Relaxed structures: C2/m BiS2(10-1) on Pm-3m BaSnO3(100)

1 cell of BiS2(10-1) on 3 of BaSnO3(100), with [010] along [010]; the film is strained by +2.5% and −2.7% in the plane and +0.1% along its normal. The learned potential PET-MAD placed the film on the substrate, for up to three pairs of terminations. DFT then relaxed up to 6 Å on each side of the interface, with the rest of the substrate held and the rest of the film rigid, and the same atoms of each slab alone.

The interface (15 Ba, 16 Bi, 45 O, 32 S and 15 Sn atoms), relaxed in r2SCAN+rVV10:
123
Lattice="4.1233 0 0 0 12.3698 0 0 0 56" pbc="T T F"
O 2.059 2.06 6.973
O 2.059 6.183 6.973
O 2.059 10.307 6.973
Ba 0.001 -0.001 7.098
Ba 0.001 4.122 7.098
Ba 0.001 8.245 7.098
O 0 2.06 9.034
Sn 2.061 2.059 9.012
O 2.062 4.122 9.034
O 0 6.183 9.034
Sn 2.061 6.183 9.012
O 2.062 8.245 9.034
O 0 10.306 9.034
Sn 2.061 10.306 9.012
O 2.062 12.368 9.034
O 2.061 2.062 11.083
Ba 4.121 4.12 11.112
O 2.061 6.185 11.083
Ba 4.121 8.244 11.112
O 2.061 10.309 11.083
Ba 4.121 12.367 11.112
O 2.062 0 13.146
O 0 2.062 13.146
Sn 2.062 2.062 13.146
O 2.062 4.123 13.146
O 0 6.185 13.146
Sn 2.062 6.185 13.146
O 2.062 8.246 13.146
O 0 10.308 13.146
Sn 2.062 10.308 13.146
Ba 0 0 15.208
O 2.062 2.062 15.208
Ba 0 4.123 15.208
O 2.062 6.185 15.208
Ba 0 8.246 15.208
O 2.062 10.308 15.208
O 2.062 0 17.27
O 0 2.062 17.27
Sn 2.062 2.062 17.27
O 2.062 4.123 17.27
O 0 6.185 17.27
Sn 2.062 6.185 17.27
O 2.062 8.246 17.27
O 0 10.308 17.27
Sn 2.062 10.308 17.27
Ba 0 0 19.331
O 2.062 2.062 19.331
Ba 0 4.123 19.331
O 2.062 6.185 19.331
Ba 0 8.246 19.331
O 2.062 10.308 19.331
O 2.061 0.006 21.375
O 0.002 2.056 21.402
Sn 2.063 2.072 21.397
O 2.063 4.108 21.38
O 0.001 6.184 21.365
Sn 2.062 6.177 21.388
O 2.059 8.257 21.385
Sn 2.057 10.305 21.392
O 4.118 10.317 21.393
Ba 4.115 0.02 23.37
O 2.064 6.15 23.421
Ba 4.12 8.154 23.42
O 2.071 1.972 23.495
Ba 0.008 4.2 23.48
O 2.04 10.433 23.472
O 2.054 8.208 25.18
O 2.074 4.173 25.34
O 0.004 6.205 25.416
O 0.029 1.802 25.536
Sn 2.085 2.188 25.531
Sn 2.051 10.175 25.49
O 4.092 10.627 25.531
Sn 2.065 6.209 25.577
O 2.155 12.328 25.885
Bi 4.114 12.255 27.167
S 1.607 9.652 27.878
S 2.093 2.198 28.016
S 2.111 5.8 28.404
S 2.561 11.061 29.057
Bi 4.098 3.556 29.248
S 1.976 6.962 30.137
S 4.1 1.087 30.436
Bi 3.916 8.98 30.818
S 2.045 3.791 31.33
S 1.961 10.509 31.963
Bi 2.051 1.256 32.244
Bi 4.067 4.86 33.007
S 4.068 8.018 33.386
S 4.068 2.429 33.927
Bi 2.009 9.59 34.383
S 4.066 11.637 34.522
S 2.006 4.881 35.007
S 2.01 6.695 35.989
S 4.073 12.332 36.475
Bi 2.009 1.992 36.598
S 4.072 9.173 37.058
S 4.073 3.564 37.594
Bi 4.073 6.741 37.979
Bi 2.006 10.243 38.677
S 2.006 1.031 39.056
S 2.006 7.812 39.597
Bi 4.071 2.603 40.054
S 2.004 4.65 40.192
S 4.068 10.264 40.677
S 4.072 12.078 41.66
S 2.012 5.345 42.145
Bi 4.071 7.375 42.268
S 2.01 2.186 42.728
S 2.011 8.947 43.265
Bi 2.011 12.124 43.65
Bi 0.024 3.393 44.187
S 4.088 6.453 44.739
S 4.06 0.932 45.187
Bi 1.851 8.099 45.861
S 0.007 10.149 45.89
S 2.04 3.369 46.152
S 1.822 5.104 47.21
Bi 1.455 0.797 47.683
S 3.996 10.917 47.801
S 0.168 7.629 48.403
S 3.812 1.968 49.006
Bi 3.929 5.305 48.972

The strained slab of C2/m BiS2(10-1) alone (16 Bi and 32 S atoms), relaxed in r2SCAN+rVV10:
48
Lattice="4.1233 0 0 0 12.3698 0 0 0 35.84" pbc="T T F"
S 1.775 10.97 6.68
S 2.039 2.322 7.797
Bi 3.648 0.1 7.953
S 1.916 10.68 8.783
S 2.014 5.968 8.941
Bi 3.57 3.681 9.348
S 4.044 1.065 10.629
S 2.004 6.822 10.827
Bi 3.959 8.82 11.027
S 1.99 3.688 11.566
S 1.988 10.452 12.034
Bi 2.046 1.169 12.422
Bi 4.036 4.824 13.138
S 4.036 7.982 13.517
S 4.036 2.393 14.058
Bi 1.978 9.555 14.515
S 4.034 11.602 14.653
S 1.974 4.845 15.138
S 1.978 6.659 16.12
S 4.041 12.296 16.606
Bi 1.977 1.956 16.729
S 4.04 9.137 17.189
S 4.041 3.528 17.726
Bi 4.041 6.705 18.111
Bi 1.974 10.207 18.808
S 1.975 0.995 19.188
S 1.975 7.776 19.728
Bi 4.039 2.567 20.185
S 1.972 4.614 20.323
S 4.036 10.228 20.808
S 4.04 12.042 21.791
S 1.98 5.309 22.276
Bi 4.039 7.339 22.4
S 1.978 2.15 22.859
S 1.979 8.911 23.396
Bi 1.98 12.088 23.781
Bi 4.115 3.357 24.318
S 4.057 6.417 24.87
S 4.028 0.896 25.319
Bi 1.819 8.063 25.992
S 4.098 10.113 26.021
S 2.008 3.333 26.283
S 1.79 5.068 27.341
Bi 1.423 0.761 27.814
S 3.964 10.881 27.933
S 0.136 7.593 28.534
S 3.78 1.933 29.137
Bi 3.897 5.27 29.104

The interface (15 Ba, 16 Bi, 45 O, 32 S and 15 Sn atoms), relaxed in r2SCAN+rVV10:
123
Lattice="4.1233 0 0 0 12.3698 0 0 0 56" pbc="T T F"
Sn 2.06 2.06 6.728
O 4.122 2.059 6.709
O 2.064 4.122 6.709
Sn 2.06 6.184 6.728
O 4.122 6.182 6.709
O 2.064 8.245 6.709
Sn 2.06 10.307 6.728
O 4.122 10.306 6.709
O 2.064 12.368 6.709
Ba 4.122 4.12 8.7
Ba 4.122 8.243 8.7
Ba 4.122 12.366 8.7
O 2.062 2.061 8.754
O 2.062 6.184 8.754
O 2.062 10.307 8.754
O 0.001 2.061 10.81
Sn 2.062 2.06 10.816
O 2.064 4.122 10.811
O 0.001 6.185 10.81
Sn 2.062 6.183 10.816
O 2.064 8.245 10.811
O 0.001 10.308 10.81
Sn 2.062 10.306 10.816
O 2.064 12.368 10.811
Ba 0 0 12.87
O 2.062 2.062 12.87
Ba 0 4.123 12.87
O 2.062 6.185 12.87
Ba 0 8.246 12.87
O 2.062 10.308 12.87
O 2.062 0 14.932
O 0 2.062 14.932
Sn 2.062 2.062 14.932
O 2.062 4.123 14.932
O 0 6.185 14.932
Sn 2.062 6.185 14.932
O 2.062 8.246 14.932
O 0 10.308 14.932
Sn 2.062 10.308 14.932
Ba 0 0 16.994
O 2.062 2.062 16.994
Ba 0 4.123 16.994
O 2.062 6.185 16.994
Ba 0 8.246 16.994
O 2.062 10.308 16.994
O 2.062 0 19.055
O 0 2.062 19.055
Sn 2.062 2.062 19.055
O 2.062 4.123 19.055
O 0 6.185 19.055
Sn 2.062 6.185 19.055
O 2.062 8.246 19.055
O 0 10.308 19.055
Sn 2.062 10.308 19.055
O 2.054 2.007 21.092
Ba 4.123 4.125 21.088
O 2.064 6.246 21.1
Ba 0.003 8.262 21.113
Ba 4.122 12.353 21.113
O 2.065 10.304 21.152
O 2.066 4.121 23.046
O 4.112 2.045 23.099
Sn 2.052 2.077 23.133
O 0.004 6.198 23.095
Sn 2.066 6.16 23.149
O 2.067 12.342 23.227
O 2.062 8.281 23.256
O 0.008 10.302 23.331
Sn 2.071 10.319 23.262
O 2.019 2.098 25.126
Ba 0.033 8.016 25.134
Ba 0.026 0.261 25.193
Ba 4.089 4.109 25.196
O 2.067 6.122 25.156
O 2.065 10.387 25.469
Bi 2.591 10.277 27.62
S 3.463 2.246 27.84
S 0.873 8.494 28.131
S 3.507 5.395 29.078
Bi 1.148 3.223 29.331
S 0.982 11.201 29.618
S 1.474 0.528 30.672
S 3.534 6.294 30.943
Bi 1.374 8.294 31.188
S 3.52 3.065 31.728
S 3.523 9.895 32.259
Bi 3.62 0.592 32.673
Bi 1.46 4.182 33.314
S 1.46 7.34 33.693
S 1.46 1.751 34.234
Bi 3.525 8.912 34.691
S 1.458 10.959 34.829
S 3.522 4.203 35.314
S 3.526 6.017 36.296
S 1.465 11.654 36.782
Bi 3.524 1.314 36.905
S 1.464 8.495 37.365
S 1.465 2.886 37.901
Bi 1.465 6.063 38.286
Bi 3.521 9.564 38.984
S 3.522 0.353 39.363
S 3.522 7.133 39.904
Bi 1.463 1.925 40.361
S 3.52 3.972 40.499
S 1.46 9.586 40.984
S 1.464 11.399 41.967
S 3.527 4.667 42.452
Bi 1.463 6.697 42.575
S 3.526 1.508 43.035
S 3.526 8.268 43.572
Bi 3.527 11.446 43.957
Bi 1.539 2.714 44.494
S 1.481 5.774 45.046
S 1.452 0.254 45.494
Bi 3.367 7.42 46.168
S 1.522 9.47 46.197
S 3.555 2.691 46.459
S 3.337 4.426 47.517
Bi 2.97 0.119 47.99
S 1.388 10.239 48.108
S 1.683 6.951 48.71
S 1.204 1.29 49.313
Bi 1.321 4.627 49.279
